Relaxed surfaces of In2S (R-3m)

Miller indices refer to the conventional cell with roughly a = 4.0 Å, c = 34.3 Å. A slab's termination, or an adsorbate's site, needn't be the most stable one. Unless it was free, the lattice is the bulk crystal's, which may come from another functional.

A (0001) slab (4 In and 2 S atoms), relaxed in r2SCAN+rVV10:
6
Lattice="3.8873 0 0 -1.9437 3.3665 0 0 0 23.3035" pbc="T T F"
In 0 0 7.15
S 0 2.244 8.971
In 1.944 1.122 10.589
In 0 0 12.714
S 0 2.244 14.333
In 1.944 1.122 16.153

A (0001) slab (4 In and 2 S atoms), relaxed in r2SCAN+rVV10:
6
Lattice="3.8873 0 0 -1.9437 3.3665 0 0 0 23.4958" pbc="T T F"
In 0 0 7.074
S 0 2.244 8.822
In 1.944 1.122 10.533
In 0 2.244 12.963
S 1.944 1.122 14.674
In 0 0 16.421

A (10-11) slab (20 In and 10 S atoms), relaxed in r2SCAN+rVV10:
30
Lattice="3.8873 0 0 -1.9437 11.3373 0 0 0 30.1837" pbc="T T F"
In 0 6.493 7.021
In 0 0.983 7.525
S 1.944 8.157 8.21
S 1.944 2.716 8.718
In 0 10.007 9.052
In 0 4.488 9.474
In 1.944 6.814 10.461
In 1.944 1.244 10.931
S 0 8.527 11.499
S 0 3.302 11.975
In 1.944 10.478 12.45
In 1.944 4.923 12.911
In 0 7.115 13.85
In 0 1.671 14.46
S 1.944 8.74 14.885
S 1.944 3.597 15.298
In 0 10.666 15.723
In 0 5.222 16.334
In 1.944 7.414 17.273
In 1.944 1.859 17.734
S 0 9.034 18.208
S 0 3.809 18.685
In 1.944 11.093 19.253
In 1.944 5.523 19.723
In 0 7.849 20.709
In 0 2.33 21.132
S 1.944 9.621 21.466
S 1.944 4.18 21.974
In 1.944 0.017 22.659
In 0 5.844 23.163

A (10-14) slab (20 In and 10 S atoms), relaxed in r2SCAN+rVV10 with the first 10 atoms held:
30
Lattice="3.8873 0 0 0 12.1418 0 0 0 28.7518" pbc="T T F"
S 1.944 7.272 11.839
In 0 9.405 12.198
In 0 0.247 13.426
S 1.944 2.381 13.785
In 0 4.254 14.247
In 1.944 6.644 14.504
S 0 8.516 14.967
In 1.944 10.65 15.326
In 1.944 1.492 16.554
S 0 3.626 16.913
In 0 9.666 6.985
S 1.944 11.639 7.616
In 0 1.446 7.818
In 1.944 4.034 8.308
S 0 5.959 8.757
In 1.944 7.971 9.078
In 1.944 10.914 10.146
S 0 1.041 10.705
In 1.944 2.865 11.118
In 0 5.335 11.331
In 1.944 5.562 17.421
In 0 8.032 17.634
S 1.944 9.856 18.047
In 0 12.126 18.605
In 0 2.926 19.674
S 1.944 4.938 19.994
In 0 6.863 20.444
In 1.944 9.451 20.934
S 0 11.4 21.136
In 1.944 1.232 21.767
